Relaxed structures: In0.375Al0.625As/Al0.25Ga0.75As0.25Sb0.75 on InP(001)

Each layer is strained to the substrate's lattice, and an alloy is one quasirandom cell.

A superlattice of the two layers (Al22As32Ga17In9Sb16), relaxed in r2SCAN:
96
Lattice="8.3226 0 0 0 8.3226 0 0 0 35.606" pbc="T T T"
Al 4.181 4.2 0.518
Al 4.144 8.28 0.534
Al 8.295 4.205 0.717
In 0.029 8.279 0.741
As 2.128 4.27 1.957
As 6.186 4.269 1.996
As 2.255 8.219 2.115
As 6.083 8.214 2.073
In 2.149 2.126 3.504
In 6.172 2.103 3.503
Al 2.142 6.2 3.517
Al 6.179 6.217 3.518
As 0 6.237 4.809
As 8.322 2.075 4.976
As 4.161 6.123 4.982
As 4.161 2.183 5.156
Al 4.163 4.192 6.533
In 8.321 4.197 6.494
In 0.001 8.278 6.494
In 4.159 8.277 6.532
As 2.182 4.175 7.999
As 6.14 4.175 7.999
As 2.071 8.316 8.114
As 6.25 8.315 8.113
Al 2.11 2.115 9.412
Al 6.212 2.118 9.412
Al 2.11 6.214 9.403
Al 6.212 6.21 9.403
As 0 2.198 10.734
As 0 6.124 10.684
As 4.161 6.241 10.808
As 4.161 2.084 10.855
Al 0.008 4.193 12.192
Al 4.152 4.192 12.214
Al 4.17 8.293 12.215
In 8.31 8.295 12.164
As 6.25 4.264 13.548
As 2.07 4.255 13.59
As 2.163 8.223 13.631
As 6.157 8.234 13.674
In 2.081 2.076 15.089
In 6.242 2.135 15.09
Al 2.083 6.242 15.082
Al 6.24 6.201 15.079
As 4.164 6.227 16.464
As 8.321 6.241 16.49
As 0 2.084 16.68
As 4.161 2.096 16.657
Ga 4.09 4.21 17.927
Al 4.25 8.281 17.895
Ga 0.089 4.204 17.979
Al 8.222 8.282 17.96
As 2.124 4.191 19.424
Sb 6.218 4.186 19.436
Sb 2.108 8.298 19.414
As 6.2 8.298 19.411
Ga 6.153 1.991 20.885
Al 2.192 2.177 20.877
Ga 2.174 6.163 20.922
Ga 6.149 6.335 20.924
Sb 0.003 2.078 22.374
As 4.166 2.079 22.368
As 4.163 6.244 22.39
Sb 8.32 6.243 22.401
Ga 4.155 0.001 23.79
Ga 4.18 4.16 23.783
Ga 8.298 4.155 23.948
Ga 0.009 0.004 23.952
Sb 2.118 0 25.448
Sb 2.113 4.165 25.445
Sb 6.202 4.156 25.46
Sb 6.212 8.321 25.468
Al 2.085 2.069 27.047
Ga 6.231 6.218 27.049
Ga 2.09 6.257 27.041
Ga 6.228 2.097 27.053
Sb 4.161 2.065 28.634
Sb -0.001 6.242 28.649
Sb 4.16 6.249 28.631
Sb 8.314 2.074 28.655
Al 4.266 -0.001 30.245
Ga 4.074 4.156 30.18
Al 8.2 -0.001 30.293
Ga 0.102 4.157 30.264
Sb 2.103 0.011 31.735
As 2.144 4.145 31.709
Sb 6.198 4.152 31.699
As 6.199 0.013 31.768
Al 2.21 2.187 33.24
Ga 2.195 6.143 33.177
Ga 6.126 6.307 33.192
Ga 6.132 2.021 33.251
Sb 0.001 6.16 34.607
Sb 0.002 2.16 34.701
As 4.158 6.241 34.686
As 4.161 2.078 34.771
